Relaxed structures from a DFT study of CH3N(CH3)CH2CHN(CH3)CH3 adsorbed on Ni/Si-terminated NiSi(010) (axes b < a < c)

They can include metastable forms and reference structures, such as a clean host or a free molecule. Learned potentials proposed many of the starting structures, and made any amorphous part.

A slab (C6H15N2Ni40Si40), relaxed in rev-vdW-DF2 with the first 32 atoms held:
103
Lattice="11.2008 0 0 -5.6004 10.3126 0 0 0 25" pbc="T T F"
Ni 1.742 0.04 6
Ni 7.342 0.04 6
Si -0.473 0.931 6
Si 5.128 0.931 6
Ni 1.058 2.618 6
Ni 6.659 2.618 6
Si 3.273 3.509 6
Si 8.873 3.509 6
Ni 1.742 5.196 6
Ni 7.343 5.196 6
Si -0.473 6.087 6
Si 5.128 6.087 6
Ni 1.058 7.774 6
Ni 6.659 7.774 6
Si -2.328 8.666 6
Si 3.273 8.666 6
Si 2.328 1.647 7.682
Si 7.928 1.647 7.682
Ni -1.058 2.538 7.682
Ni 4.542 2.538 7.682
Si 0.473 4.225 7.682
Si 6.073 4.225 7.682
Ni -1.742 5.117 7.682
Ni 3.858 5.117 7.682
Si -3.273 6.803 7.682
Si 2.328 6.803 7.682
Ni -1.058 7.695 7.682
Ni 4.542 7.695 7.682
Si 0.473 9.382 7.682
Si 6.073 9.382 7.682
Ni -1.742 10.273 7.682
Ni 3.858 10.273 7.682
Si -0.455 0.923 9.34
Si 8.836 3.515 9.321
Si -0.425 6.101 9.301
Ni 1.075 7.794 9.335
Si -2.33 8.708 9.339
Ni 7.347 0.036 9.365
Ni 1.744 0.053 9.368
Si 5.115 0.93 9.375
Ni 1.08 2.623 9.383
Ni 6.635 2.622 9.363
Si 3.289 3.521 9.371
Ni 1.774 5.208 9.373
Ni 7.314 5.215 9.37
Si 5.075 6.107 9.395
Ni 6.631 7.785 9.358
Si 3.283 8.645 9.374
Ni -1.059 2.526 10.946
Ni -1.72 5.14 10.916
Ni -1.048 7.704 10.942
Si 7.996 1.646 10.985
Si 6.02 4.225 11.009
Si 0.414 4.253 10.984
Si -3.208 6.849 10.958
Si 0.475 9.368 11.03
Si 6.017 9.355 11.016
Ni 3.854 10.249 11.021
Si 2.362 1.637 11.069
Ni 4.516 2.546 11.081
Si 2.295 6.812 11.076
Ni -1.692 10.283 11.124
Ni 3.861 5.125 11.166
Ni 4.474 7.679 11.159
Ni 7.422 5.233 12.415
Ni 1.718 0.015 12.515
Ni 0.993 2.665 12.486
Ni 6.776 2.701 12.479
Ni 6.706 7.792 12.518
Ni 7.301 0.133 12.557
Si 8.916 3.531 12.639
Ni 1.638 5.223 12.552
Ni 0.993 7.814 12.603
Si -0.41 0.895 12.653
Si 5.216 1.061 12.701
Si 3.142 3.499 12.721
Si 5.29 6.045 12.69
Si -0.497 6.068 12.682
Si -2.36 8.582 12.652
Si 3.118 8.71 12.735
H 6.032 3.837 14.336
H 2.401 1.035 14.424
C 3.972 3.127 14.489
N 4.424 1.666 14.608
H 2.735 5.513 14.583
N 4.868 5.537 14.685
C 5.104 4.071 14.902
C 3.27 0.865 15.084
H 6.908 5.919 15.142
H 3.458 7.055 15.098
H -2.069 10.112 15.068
H 6.454 1.929 15.248
H 3.148 3.238 15.218
C 3.54 5.964 15.191
H 5.833 7.34 15.249
C 5.915 6.265 15.461
H 5.74 0.343 15.572
C 5.537 1.423 15.572
H 5.327 3.953 15.979
H 3.005 1.174 16.111
H 3.427 5.662 16.246
H 5.769 6.075 16.537
H 5.246 1.743 16.586

A slab (C6H15N2Ni40Si40), relaxed in rev-vdW-DF2 with the first 32 atoms held:
103
Lattice="11.2008 0 0 -5.6004 10.3126 0 0 0 25" pbc="T T F"
Ni 1.742 0.04 6
Ni 7.342 0.04 6
Si -0.473 0.931 6
Si 5.128 0.931 6
Ni 1.058 2.618 6
Ni 6.659 2.618 6
Si 3.273 3.509 6
Si 8.873 3.509 6
Ni 1.742 5.196 6
Ni 7.343 5.196 6
Si -0.473 6.087 6
Si 5.128 6.087 6
Ni 1.058 7.774 6
Ni 6.659 7.774 6
Si -2.328 8.666 6
Si 3.273 8.666 6
Si 2.328 1.647 7.682
Si 7.928 1.647 7.682
Ni -1.058 2.538 7.682
Ni 4.542 2.538 7.682
Si 0.473 4.225 7.682
Si 6.073 4.225 7.682
Ni -1.742 5.117 7.682
Ni 3.858 5.117 7.682
Si -3.273 6.803 7.682
Si 2.328 6.803 7.682
Ni -1.058 7.695 7.682
Ni 4.542 7.695 7.682
Si 0.473 9.382 7.682
Si 6.073 9.382 7.682
Ni -1.742 10.273 7.682
Ni 3.858 10.273 7.682
Si -0.443 0.947 9.322
Si 8.841 3.521 9.311
Ni 7.337 5.211 9.335
Si -0.457 6.116 9.335
Si 3.243 8.656 9.338
Ni 1.765 0.041 9.367
Ni 7.32 0.043 9.386
Si 5.113 0.939 9.375
Ni 1.086 2.64 9.368
Ni 6.633 2.631 9.363
Si 3.313 3.522 9.383
Ni 1.773 5.201 9.356
Si 5.118 6.077 9.37
Ni 1.055 7.786 9.366
Ni 6.663 7.778 9.38
Si -2.302 8.674 9.379
Ni -1.073 2.558 10.934
Si 2.38 1.65 11.013
Si 7.982 1.682 10.983
Si 6.092 4.232 11.046
Si 0.439 4.265 10.99
Ni -1.723 5.119 10.958
Si -3.236 6.782 11.013
Si 2.352 6.761 11.041
Ni 4.516 7.678 11.019
Si 5.975 9.399 10.967
Ni 3.836 10.273 10.952
Ni 4.541 2.555 11.129
Ni 3.911 5.101 11.13
Ni -1.075 7.685 11.108
Si 0.451 9.363 11.077
Ni -1.698 10.288 11.109
Ni 0.985 2.634 12.449
Ni 1.635 0.1 12.457
Ni 7.361 0.118 12.514
Ni 6.781 2.683 12.537
Ni 6.681 7.862 12.473
Si -0.505 0.928 12.649
Ni 1.726 5.177 12.58
Ni 7.402 5.233 12.566
Ni 1.078 7.751 12.552
Si 5.224 1.016 12.733
Si 3.127 3.403 12.72
Si 8.918 3.509 12.691
Si -0.411 5.994 12.693
Si 5.281 6.133 12.666
Si -2.423 8.737 12.654
Si 3.18 8.662 12.652
H 2.329 0.353 14.397
H 5.76 3.432 14.432
C 4.336 1.219 14.507
N 3.786 2.651 14.598
H 0.181 9.308 14.579
N -1.938 9.073 14.696
C 3.291 0.191 14.941
C 4.88 3.523 15.094
H 4.547 4.569 15.084
H -0.384 7.696 15.079
H -3.923 8.46 15.148
H 5.167 1.182 15.235
H 1.76 2.26 15.155
H -2.695 7.165 15.218
C -0.569 8.774 15.182
C 2.629 2.821 15.521
H 2.359 3.887 15.521
C -2.895 8.218 15.455
H 3.075 0.278 16.023
H 5.162 3.219 16.117
H -0.48 9.065 16.244
H 2.903 2.51 16.543
H -2.765 8.396 16.536

A slab (C6H15N2Ni40Si40), relaxed in rev-vdW-DF2 with the first 32 atoms held:
103
Lattice="11.2008 0 0 -5.6004 10.3126 0 0 0 25" pbc="T T F"
Ni 1.742 0.04 6
Ni 7.342 0.04 6
Si -0.473 0.931 6
Si 5.128 0.931 6
Ni 1.058 2.618 6
Ni 6.659 2.618 6
Si 3.273 3.509 6
Si 8.873 3.509 6
Ni 1.742 5.196 6
Ni 7.343 5.196 6
Si -0.473 6.087 6
Si 5.128 6.087 6
Ni 1.058 7.774 6
Ni 6.659 7.774 6
Si -2.328 8.666 6
Si 3.273 8.666 6
Si 2.328 1.647 7.682
Si 7.928 1.647 7.682
Ni -1.058 2.538 7.682
Ni 4.542 2.538 7.682
Si 0.473 4.225 7.682
Si 6.073 4.225 7.682
Ni -1.742 5.117 7.682
Ni 3.858 5.117 7.682
Si -3.273 6.803 7.682
Si 2.328 6.803 7.682
Ni -1.058 7.695 7.682
Ni 4.542 7.695 7.682
Si 0.473 9.382 7.682
Si 6.073 9.382 7.682
Ni -1.742 10.273 7.682
Ni 3.858 10.273 7.682
Si -0.433 0.942 9.312
Ni 1.075 2.644 9.331
Si 8.831 3.514 9.311
Ni 1.766 5.203 9.342
Si -0.46 6.121 9.342
Si 5.147 6.064 9.35
Si 3.251 8.669 9.341
Ni 1.761 0.047 9.365
Ni 7.32 0.06 9.396
Si 5.118 0.952 9.356
Ni 6.636 2.637 9.352
Si 3.302 3.512 9.376
Ni 7.332 5.198 9.375
Ni 1.056 7.787 9.373
Ni 6.665 7.775 9.375
Si -2.319 8.664 9.373
Ni -1.072 2.562 10.92
Ni 3.861 10.302 10.932
Si 2.311 1.668 11.037
Si 0.461 4.233 10.992
Ni -1.728 5.125 10.956
Si -3.265 6.787 11.047
Si 2.381 6.762 11.022
Ni 4.556 7.666 10.995
Si 0.429 9.361 11.044
Si 5.997 9.398 10.992
Ni -1.742 10.3 11.044
Si 7.935 1.73 11.056
Ni 4.522 2.533 11.126
Si 6.14 4.115 11.15
Ni 3.92 5.098 11.066
Ni -1.112 7.709 11.131
Ni 7.428 0.05 12.435
Ni 1.607 0.126 12.504
Ni 1.088 7.769 12.517
Si 5.29 0.896 12.615
Ni 0.967 2.66 12.562
Si 3.104 3.503 12.645
Ni 1.701 5.23 12.569
Ni 7.422 5.214 12.61
Si -0.422 6.024 12.642
Si 5.294 6.091 12.643
Ni 6.688 7.865 12.554
Si 3.228 8.623 12.623
Si 10.667 0.936 12.673
Si 8.952 3.505 12.673
Si -2.421 8.823 12.711
Ni 6.801 2.608 12.851
C 4.587 0.569 14.389
H 3.728 1.251 14.496
H 0.302 8.51 14.549
N -1.584 9.492 14.613
H 4.388 3.301 14.947
N 6.269 2.313 15.034
H -3.524 10.21 15.083
H 6.553 0.256 15.223
H -1.055 7.526 15.16
C -0.608 8.53 15.172
C 5.717 0.962 15.347
H 5.782 4.349 15.278
H 8.27 1.722 15.404
C 5.343 3.365 15.491
C -2.751 9.568 15.532
H 7.943 3.463 15.614
H -3.169 8.561 15.667
C 7.541 2.455 15.777
H -0.341 8.799 16.208
H 5.407 0.95 16.415
H -2.436 9.98 16.505
H 5.148 3.27 16.578
H 7.375 2.297 16.861

A slab (C6H15N2Ni40Si40), relaxed in rev-vdW-DF2 with the first 32 atoms held:
103
Lattice="11.2008 0 0 -5.6004 10.3126 0 0 0 25" pbc="T T F"
Ni 1.742 0.04 6
Ni 7.342 0.04 6
Si -0.473 0.931 6
Si 5.128 0.931 6
Ni 1.058 2.618 6
Ni 6.659 2.618 6
Si 3.273 3.509 6
Si 8.873 3.509 6
Ni 1.742 5.196 6
Ni 7.343 5.196 6
Si -0.473 6.087 6
Si 5.128 6.087 6
Ni 1.058 7.774 6
Ni 6.659 7.774 6
Si -2.328 8.666 6
Si 3.273 8.666 6
Si 2.328 1.647 7.682
Si 7.928 1.647 7.682
Ni -1.058 2.538 7.682
Ni 4.542 2.538 7.682
Si 0.473 4.225 7.682
Si 6.073 4.225 7.682
Ni -1.742 5.117 7.682
Ni 3.858 5.117 7.682
Si -3.273 6.803 7.682
Si 2.328 6.803 7.682
Ni -1.058 7.695 7.682
Ni 4.542 7.695 7.682
Si 0.473 9.382 7.682
Si 6.073 9.382 7.682
Ni -1.742 10.273 7.682
Ni 3.858 10.273 7.682
Si 5.174 0.936 9.323
Si 3.233 3.524 9.309
Ni 1.721 5.212 9.335
Ni 7.373 5.196 9.349
Si 5.16 6.103 9.318
Ni 1.038 7.779 9.335
Si -2.345 8.65 9.341
Si 3.262 8.692 9.35
Ni 1.724 0.042 9.383
Ni 7.363 0.06 9.389
Si -0.503 0.953 9.391
Ni 1.03 2.632 9.377
Ni 6.695 2.637 9.373
Si 8.915 3.511 9.393
Si -0.499 6.073 9.374
Ni 6.66 7.787 9.355
Ni 4.547 2.558 10.915
Ni 3.86 5.146 10.927
Ni -1.721 10.251 10.946
Si 2.42 1.671 10.968
Si 6.039 4.274 10.998
Si -3.262 6.762 11.043
Si 2.3 6.792 11.009
Ni -1.081 7.661 11.027
Ni 4.503 7.701 10.994
Si 0.429 9.348 11.013
Si 6.044 9.357 11.044
Si 7.941 1.674 11.094
Si 0.468 4.243 11.051
Ni 3.894 10.307 11.146
Ni -1.083 2.553 11.174
Ni -1.721 5.09 11.151
Ni 1.824 0.078 12.456
Ni 7.274 0.07 12.539
Ni 1.213 2.697 12.5
Ni 6.535 2.68 12.515
Ni 6.645 7.778 12.546
Si 5.133 0.898 12.625
Ni 1.801 5.222 12.579
Ni 7.241 5.249 12.605
Ni 1.03 7.797 12.58
Si 3.115 8.632 12.579
Si -0.251 0.982 12.683
Si 3.352 3.525 12.662
Si -0.359 6.053 12.72
Si 5.087 6.079 12.673
Si -2.405 8.617 12.664
Si 8.69 3.487 12.78
H 8.461 1.074 14.543
H 7.697 5.557 14.582
N 10.549 0.982 14.699
C 9.163 3.146 14.697
H 6.361 3.326 14.756
H -1.059 3.636 14.832
H 0.707 2.635 14.87
H 3.989 9.406 14.892
H 5.781 9.355 14.9
C 9.259 1.656 15.044
C 4.898 9.91 15.248
H 1.39 1.04 15.251
C 0.499 1.67 15.357
C 8.217 5.215 15.532
H -1.968 5.635 15.506
N 8.254 3.779 15.649
C 6.919 3.208 15.722
H 6.948 2.137 15.961
H 9.13 1.549 16.138
H 4.884 9.958 16.349
H 0.259 1.826 16.422
H 7.65 5.65 16.368
H 6.346 3.728 16.504
